Relaxed structures: P-3m1 CaMg2N2(0001) on Pm-3m BaSnO3(100)

5 cells of CaMg2N2(0001) on 3 of BaSnO3(100), with [1-100] along [011]; the film is strained by −0.7% and −4.4% in the plane and +2.0% along its normal. The learned potential PET-MAD placed the film on the substrate, for up to three pairs of terminations. DFT then relaxed up to 6 Å on each side of the interface, with the rest of the substrate held and the rest of the film rigid, and the same atoms of each slab alone.

The interface (15 Ba, 15 Ca, 30 Mg, 30 N, 45 O and 15 Sn atoms), relaxed in r2SCAN+rVV10:
150
Lattice="4.1233 4.1233 0 -8.2465 4.1233 0 0 0 51.2" pbc="T T F"
O -2.065 2.06 6.889
O 2.059 2.06 6.889
O -2.065 6.183 6.889
Ba -8.245 4.122 7.013
Ba -4.122 4.122 7.013
Ba 0.001 4.122 7.013
Sn -2.063 2.059 8.928
O 0 2.06 8.949
Sn 2.06 2.059 8.928
O -6.184 4.122 8.95
O -2.061 4.122 8.95
O 2.062 4.122 8.95
O -4.123 6.183 8.949
Sn -2.063 6.183 8.928
O 0 6.183 8.949
O -2.063 2.062 10.999
O 2.061 2.062 10.999
Ba -4.126 4.12 11.028
Ba -0.002 4.12 11.028
Ba 4.121 4.12 11.028
O -2.063 6.185 10.999
O -4.123 2.062 13.062
Sn -2.062 2.062 13.062
O 0 2.062 13.062
Sn 2.062 2.062 13.062
O -6.185 4.123 13.062
O -2.062 4.123 13.062
O 2.062 4.123 13.062
O -4.123 6.185 13.062
Sn -2.062 6.185 13.062
Ba 0 0 15.124
O -2.062 2.062 15.124
O 2.062 2.062 15.124
Ba -4.123 4.123 15.124
Ba 0 4.123 15.124
O -2.062 6.185 15.124
O -4.123 2.062 17.185
Sn -2.062 2.062 17.185
O 0 2.062 17.185
Sn 2.062 2.062 17.185
O -6.185 4.123 17.185
O -2.062 4.123 17.185
O 2.062 4.123 17.185
O -4.123 6.185 17.185
Sn -2.062 6.185 17.185
Ba 0 0 19.247
O -2.062 2.062 19.247
O 2.062 2.062 19.247
Ba -4.123 4.123 19.247
Ba 0 4.123 19.247
O -2.062 6.185 19.247
O 0.001 2.05 21.332
Sn -2.065 2.053 21.287
O -2.06 4.106 21.299
O 2.058 4.125 21.266
Sn -6.178 6.189 21.314
O -4.108 6.169 21.301
Sn -2.049 6.162 21.325
O 0 6.169 21.287
O -6.178 4.113 21.355
O -2.117 2.057 23.342
Ba -4.101 8.226 23.318
O 2.114 2.162 23.36
Ba -4.133 4.099 23.382
Ba -0.009 4.1 23.418
O -1.996 6.08 23.417
O -6.37 4.139 25.215
O 0.024 1.878 25.343
Sn -2.003 2.002 25.339
O -4.098 5.904 25.348
Sn -6.128 6.169 25.434
O 1.953 4.109 25.461
Sn -2.085 6.258 25.507
O -4.084 2.152 25.578
O -1.862 4.028 25.66
Mg -7.529 4.59 27.136
Mg -4.015 5.333 27.353
Mg 1.671 4.016 27.485
Mg -1.495 3.423 27.611
N -6.008 6.08 27.628
Mg -0.323 6.332 27.585
N -2.433 6.715 27.64
N -1.018 1.21 28.184
N -3.408 3.693 28.481
N -0.053 4.498 28.496
Ca 0.386 2.537 29.71
Ca -5.312 4.152 29.743
Ca -2.824 1.751 29.848
Ca -2.025 5.053 29.812
Ca -4.595 7.557 29.77
N -7.3 4.71 31.322
N 1.817 3.884 31.41
N -4.019 5.577 31.356
N -1.51 3.074 31.481
N -0.716 6.398 31.457
Mg -0.939 1.178 32
Mg -3.427 3.659 31.972
Mg -0.113 4.467 31.964
Mg -5.914 6.106 31.965
Mg -2.616 6.949 31.984
Mg -1.529 3.07 33.718
Mg 1.769 3.895 33.718
Mg -7.302 4.72 33.718
Mg -4.003 5.544 33.718
Mg -0.705 6.369 33.718
N -0.96 1.167 34.293
N -3.434 3.64 34.293
N -0.135 4.465 34.293
N -5.908 6.114 34.293
N -2.609 6.939 34.293
Ca -2.893 1.706 35.929
Ca 0.406 2.531 35.929
Ca -5.367 4.18 35.929
Ca -2.068 5.005 35.929
Ca -4.542 7.479 35.929
N -1.528 3.072 37.568
N 1.77 3.896 37.568
N -7.301 4.721 37.568
N -4.002 5.546 37.568
N -0.703 6.37 37.568
Mg -0.958 1.167 38.142
Mg -3.432 3.642 38.142
Mg -0.133 4.466 38.142
Mg -5.906 6.115 38.142
Mg -2.607 6.94 38.142
Mg -1.538 3.059 39.874
Mg 1.761 3.884 39.874
Mg -7.31 4.708 39.874
Mg -4.012 5.533 39.874
Mg -0.713 6.358 39.874
N -0.968 1.155 40.431
N -3.442 3.629 40.431
N -0.143 4.454 40.431
N -5.916 6.103 40.431
N -2.617 6.928 40.431
Ca -2.912 1.681 42.083
Ca 0.387 2.505 42.083
Ca -5.386 4.154 42.083
Ca -2.087 4.979 42.083
Ca -4.561 7.453 42.083
N -1.558 3.036 43.697
N 1.741 3.86 43.697
N -7.33 4.685 43.697
N -4.032 5.51 43.697
N -0.733 6.334 43.697
Mg -0.994 1.126 44.317
Mg -3.468 3.6 44.317
Mg -0.17 4.424 44.317
Mg -5.942 6.074 44.317
Mg -2.644 6.898 44.317

The strained slab of P-3m1 CaMg2N2(0001) alone (15 Ca, 30 Mg and 30 N atoms), relaxed in r2SCAN+rVV10:
75
Lattice="4.1233 4.1233 0 -8.2465 4.1233 0 0 0 30.24" pbc="T T F"
Mg -1.469 3.064 6.738
Mg 1.829 3.889 6.738
Mg -7.242 4.713 6.738
Mg -3.943 5.538 6.738
Mg -0.644 6.363 6.738
N -0.907 1.153 7.364
N -3.381 3.627 7.364
N -0.082 4.451 7.364
N -5.855 6.101 7.364
N -2.556 6.925 7.364
Ca -2.847 1.686 8.968
Ca 0.451 2.511 8.966
Ca -5.321 4.16 8.967
Ca -2.023 4.985 8.967
Ca -4.497 7.459 8.968
N -1.497 3.036 10.598
N 1.802 3.861 10.598
N -7.27 4.685 10.598
N -3.971 5.51 10.598
N -0.672 6.334 10.598
Mg -0.929 1.13 11.173
Mg -3.403 3.604 11.173
Mg -0.104 4.429 11.173
Mg -5.877 6.078 11.173
Mg -2.578 6.902 11.173
Mg -1.506 3.026 12.906
Mg 1.792 3.851 12.906
Mg -7.279 4.676 12.906
Mg -3.98 5.501 12.906
Mg -0.681 6.325 12.906
N -0.937 1.123 13.481
N -3.411 3.596 13.481
N -0.112 4.421 13.481
N -5.885 6.071 13.481
N -2.586 6.895 13.481
Ca -2.869 1.663 15.118
Ca 0.429 2.487 15.118
Ca -5.343 4.136 15.118
Ca -2.045 4.961 15.118
Ca -4.519 7.435 15.118
N -1.505 3.028 16.757
N 1.794 3.852 16.757
N -7.278 4.677 16.757
N -3.979 5.502 16.757
N -0.68 6.326 16.757
Mg -0.935 1.124 17.33
Mg -3.409 3.598 17.33
Mg -0.11 4.422 17.33
Mg -5.883 6.072 17.33
Mg -2.584 6.896 17.33
Mg -1.515 3.015 19.062
Mg 1.784 3.84 19.062
Mg -7.287 4.665 19.062
Mg -3.989 5.489 19.062
Mg -0.69 6.314 19.062
N -0.945 1.111 19.619
N -3.419 3.585 19.619
N -0.12 4.41 19.619
N -5.893 6.059 19.619
N -2.594 6.884 19.619
Ca -2.889 1.637 21.271
Ca 0.41 2.461 21.271
Ca -5.363 4.111 21.271
Ca -2.064 4.935 21.271
Ca -4.538 7.409 21.271
N -1.535 2.992 22.885
N 1.764 3.816 22.885
N -7.307 4.641 22.885
N -4.008 5.466 22.885
N -0.71 6.29 22.885
Mg -0.971 1.082 23.505
Mg -3.445 3.556 23.505
Mg -0.147 4.38 23.505
Mg -5.919 6.03 23.505
Mg -2.62 6.854 23.505

The interface (15 Ba, 15 Ca, 30 Mg, 30 N, 45 O and 15 Sn atoms), relaxed in r2SCAN+rVV10:
150
Lattice="4.1233 4.1233 0 -8.2465 4.1233 0 0 0 51.2" pbc="T T F"
Sn -2.063 2.06 6.817
O -0.001 2.059 6.799
Sn 2.06 2.06 6.817
O -6.182 4.122 6.799
O -2.059 4.122 6.799
O 2.064 4.122 6.799
O -4.124 6.182 6.799
Sn -2.063 6.184 6.817
O -0.001 6.182 6.799
O -2.062 2.061 8.844
O 2.062 2.061 8.844
Ba -4.125 4.12 8.79
Ba -0.002 4.12 8.79
O -2.062 6.184 8.844
Ba -4.125 8.243 8.79
O -4.123 2.061 10.9
Sn -2.061 2.06 10.906
O 0.001 2.061 10.9
O -6.183 4.122 10.9
O -2.059 4.122 10.9
O 2.064 4.122 10.9
Sn -6.184 6.183 10.906
O -4.122 6.184 10.9
Sn -2.061 6.183 10.906
Ba 0 0 12.96
O -2.062 2.062 12.96
O 2.062 2.062 12.96
Ba -4.123 4.123 12.96
Ba 0 4.123 12.96
O -2.062 6.185 12.96
O -4.123 2.062 15.022
Sn -2.062 2.062 15.022
O 0 2.062 15.022
Sn 2.062 2.062 15.022
O -6.185 4.123 15.022
O -2.062 4.123 15.022
O 2.062 4.123 15.022
O -4.123 6.185 15.022
Sn -2.062 6.185 15.022
Ba 0 0 17.083
O -2.062 2.062 17.083
O 2.062 2.062 17.083
Ba -4.123 4.123 17.083
Ba 0 4.123 17.083
O -2.062 6.185 17.083
O -4.123 2.062 19.145
Sn -2.062 2.062 19.145
O 0 2.062 19.145
Sn 2.062 2.062 19.145
O -6.185 4.123 19.145
O -2.062 4.123 19.145
O 2.062 4.123 19.145
O -4.123 6.185 19.145
Sn -2.062 6.185 19.145
O -2.057 2.067 21.187
Ba -4.131 4.133 21.166
Ba 0 4.124 21.159
O -6.16 6.156 21.225
O -2.092 6.211 21.225
Ba -4.115 8.24 21.166
O -4.121 2.086 23.198
Sn -2.063 2.062 23.227
O -0.003 2.051 23.217
O -2.074 4.123 23.216
O 2.084 4.128 23.198
Sn 2.056 2.068 23.303
O -6.18 4.127 23.344
O -4.122 6.192 23.344
Sn -2.058 6.182 23.302
Ba -0.088 0.054 25.144
Ba -4.071 4.037 25.145
Ba -0.011 4.117 25.134
O -2.067 2.06 25.278
O 1.961 2.197 25.377
O -1.93 6.088 25.375
Mg -1.991 2.143 27.339
Mg 1.505 2.739 27.476
Mg -1.399 5.643 27.471
N -0.569 3.568 27.96
Mg -4.559 4.636 28.025
Mg -3.627 7.828 28.028
N -3.93 2.715 28.153
N 2.699 4.331 28.159
N -6.426 5.118 28.54
N -3.144 5.959 28.536
Ca 0.744 4.884 29.585
Ca -0.132 1.652 29.844
Ca -2.487 4.008 29.841
Ca -5.88 3.146 30.076
Ca -5.118 6.505 30.077
N -2.032 2.108 31.472
N 1.242 2.903 31.55
N -1.237 5.382 31.549
N -4.554 4.536 31.588
N -3.728 7.833 31.588
Mg -3.926 2.625 32.092
Mg -0.638 3.502 32.095
Mg 2.608 4.337 32.093
Mg -6.477 5.113 32.139
Mg -3.15 5.91 32.139
Mg -2.07 2.071 33.854
Mg 1.229 2.895 33.854
Mg -4.544 4.545 33.854
Mg -1.245 5.369 33.854
Mg -3.719 7.843 33.854
N -3.974 2.641 34.429
N -0.675 3.465 34.429
N 2.623 4.29 34.429
N -6.448 5.115 34.429
N -3.149 5.939 34.429
Ca -0.134 1.531 36.065
Ca -5.907 3.181 36.065
Ca -2.608 4.005 36.065
Ca 0.69 4.83 36.065
Ca -5.082 6.479 36.065
N -2.068 2.072 37.704
N 1.23 2.897 37.704
N -4.542 4.546 37.704
N -1.244 5.37 37.704
N -3.718 7.845 37.704
Mg -3.972 2.642 38.278
Mg -0.674 3.466 38.278
Mg 2.625 4.291 38.278
Mg -6.446 5.116 38.278
Mg -3.148 5.94 38.278
Mg -2.078 2.059 40.01
Mg 1.22 2.884 40.01
Mg -4.552 4.533 40.01
Mg -1.253 5.358 40.01
Mg -3.727 7.832 40.01
N -3.982 2.629 40.567
N -0.684 3.454 40.567
N 2.615 4.279 40.567
N -6.456 5.103 40.567
N -3.158 5.928 40.567
Ca -0.154 1.505 42.218
Ca -5.926 3.155 42.218
Ca -2.628 3.979 42.218
Ca 0.671 4.804 42.218
Ca -5.102 6.453 42.218
N -2.098 2.036 43.832
N 1.201 2.861 43.832
N -4.572 4.51 43.832
N -1.273 5.335 43.832
N -3.747 7.808 43.832
Mg -4.009 2.6 44.453
Mg -0.71 3.425 44.453
Mg 2.589 4.249 44.453
Mg -6.483 5.074 44.453
Mg -3.184 5.899 44.453
